Relaxed structures: P63mc BeO(0001)B on R-3m Ba3P2O8(0001)

4 cells of BeO(0001)B on 1 of Ba3P2O8(0001), with [2-1-10] along [1-210]; the film is strained by +3.7% and +3.7% in the plane and −1.2% along its normal. The learned potential PET-MAD placed the film on the substrate, for up to three pairs of terminations. DFT then relaxed up to 6 Å on each side of the interface, with the rest of the substrate held and the rest of the film rigid, and the same atoms of each slab alone.

The interface (9 Ba, 36 Be, 60 O and 6 P atoms), relaxed in r2SCAN+rVV10:
111
Lattice="5.575 0 0 -2.7875 4.8281 0 0 0 51.84" pbc="T T F"
Ba -2.787 4.827 6.539
O 2.78 0.162 6.966
O 1.535 2.341 6.972
O 4.044 2.331 6.974
P 2.786 1.609 7.509
Ba 0.001 3.222 9.01
O 2.785 1.602 9.052
O -2.787 4.827 9.064
P 0 0 10.604
O 0 1.455 11.126
O -1.528 4.101 11.126
O 1.528 4.101 11.126
Ba 2.787 1.609 11.666
Ba 0 3.219 13.391
O 1.26 0.727 13.932
O 4.315 0.727 13.932
O 2.788 3.373 13.932
P 0 0 14.462
O 0 0 15.996
Ba 2.787 1.609 16.012
O 0 3.219 16.028
P 0 3.219 17.563
O -1.26 2.491 18.093
O 1.26 2.491 18.093
O 0 4.673 18.093
Ba 0 0 18.633
Ba 2.787 1.609 20.359
O 0.006 1.763 20.835
O -1.256 3.951 20.836
O 1.268 3.95 20.965
P -0.019 3.207 21.404
O -0.134 3.138 22.93
Ba 0.106 0.061 23.003
O 2.514 1.446 23.085
P 2.867 1.653 24.564
O 4.159 0.941 24.948
O 2.894 3.128 24.946
O 1.708 0.983 25.445
Ba 0.068 3.255 25.564
Be 1.73 0.995 27.06
O 3.038 0.237 27.84
O 1.728 2.506 27.84
O 0.452 0.256 27.879
O -1.025 2.622 27.999
Be 1.786 4.245 28.295
Be 3.216 1.852 28.442
Be 0.289 1.837 28.501
Be -1.049 4.153 28.501
O 1.755 4.227 29.981
O 0.358 1.811 30.104
O 3.144 1.81 30.074
O -1.036 4.226 30.104
Be 0.357 0.202 30.587
Be 3.148 0.204 30.578
Be -1.038 2.615 30.607
Be 1.754 2.617 30.578
O 0.358 0.202 32.221
O 3.146 0.202 32.221
O -1.036 2.616 32.221
O 1.752 2.616 32.221
Be 0.359 1.812 32.731
Be 3.147 1.812 32.731
Be -1.035 4.226 32.731
Be 1.753 4.226 32.731
O 0.359 1.812 34.379
O 3.146 1.812 34.379
O -1.035 4.226 34.379
O 1.752 4.226 34.379
Be 0.357 0.202 34.888
Be 3.145 0.202 34.888
Be -1.036 2.616 34.888
Be 1.751 2.616 34.888
O 0.358 0.202 36.535
O 3.146 0.202 36.535
O -1.036 2.616 36.535
O 1.752 2.616 36.535
Be 0.359 1.812 37.046
Be 3.147 1.812 37.046
Be -1.035 4.226 37.046
Be 1.753 4.226 37.046
O 0.359 1.812 38.694
O 3.146 1.812 38.694
O -1.035 4.226 38.694
O 1.752 4.226 38.694
Be 0.357 0.202 39.203
Be 3.145 0.202 39.203
Be -1.036 2.616 39.203
Be 1.751 2.616 39.203
O 0.358 0.202 40.85
O 3.146 0.202 40.85
O -1.036 2.616 40.85
O 1.752 2.616 40.85
Be 0.359 1.812 41.361
Be 3.147 1.812 41.361
Be -1.035 4.226 41.361
Be 1.753 4.226 41.361
O 0.36 1.794 43.003
O 3.148 1.81 42.993
O -1.048 4.234 43.003
O 1.769 4.231 43.003
Be 0.359 0.202 43.444
Be 3.149 0.244 43.555
Be -1.071 2.594 43.555
Be 1.792 2.593 43.555
O 3.147 0.099 45.142
O -0.946 2.666 45.142
O 1.663 2.667 45.142
O 0.359 0.201 45.174
Be 0.359 1.859 45.304
Be -0.992 4.2 45.304
Be 1.71 4.201 45.305

The strained slab of P63mc BeO(0001)B alone (36 Be and 36 O atoms), relaxed in r2SCAN+rVV10:
72
Lattice="5.575 0 0 -2.7875 4.8281 0 0 0 32" pbc="T T F"
Be 1.753 1.005 7.027
O 0.46 0.259 7.528
O 3.046 0.259 7.528
O 1.753 2.499 7.527
O -1.034 2.615 7.688
Be 1.753 4.224 7.934
Be 0.249 1.873 8.155
Be 3.257 1.873 8.155
Be -1.034 4.097 8.155
O 1.753 4.224 9.641
O 0.36 1.81 9.767
O 3.146 1.809 9.767
O -1.034 4.224 9.767
Be 0.358 0.2 10.249
Be 3.148 0.2 10.249
Be 1.753 2.616 10.249
Be -1.035 2.614 10.282
O 0.359 0.2 11.892
O 3.147 0.2 11.892
O -1.035 2.614 11.892
O 1.753 2.614 11.892
Be 0.36 1.809 12.403
Be 3.147 1.809 12.403
Be -1.034 4.223 12.403
Be 1.754 4.223 12.403
O 0.359 1.809 14.05
O 3.147 1.809 14.05
O -1.034 4.223 14.05
O 1.753 4.223 14.05
Be 0.358 0.2 14.56
Be 3.146 0.2 14.56
Be -1.036 2.614 14.56
Be 1.752 2.614 14.56
O 0.359 0.2 16.207
O 3.147 0.2 16.207
O -1.035 2.614 16.207
O 1.753 2.614 16.207
Be 0.36 1.809 16.718
Be 3.147 1.809 16.718
Be -1.034 4.223 16.718
Be 1.754 4.223 16.718
O 0.359 1.809 18.365
O 3.147 1.809 18.365
O -1.034 4.223 18.365
O 1.753 4.223 18.365
Be 0.358 0.2 18.875
Be 3.146 0.2 18.875
Be -1.036 2.614 18.875
Be 1.752 2.614 18.875
O 0.359 0.2 20.522
O 3.147 0.2 20.522
O -1.035 2.614 20.522
O 1.753 2.614 20.522
Be 0.36 1.809 21.033
Be 3.147 1.809 21.033
Be -1.034 4.223 21.033
Be 1.754 4.223 21.033
O 0.361 1.792 22.675
O 3.149 1.808 22.665
O -1.047 4.231 22.675
O 1.769 4.229 22.674
Be 0.36 0.199 23.115
Be 3.15 0.241 23.227
Be -1.071 2.592 23.226
Be 1.793 2.591 23.226
O 3.148 0.096 24.813
O 0.36 0.198 24.846
O -0.946 2.663 24.814
O 1.664 2.665 24.813
Be 0.36 1.856 24.976
Be -0.991 4.198 24.976
Be 1.711 4.198 24.976
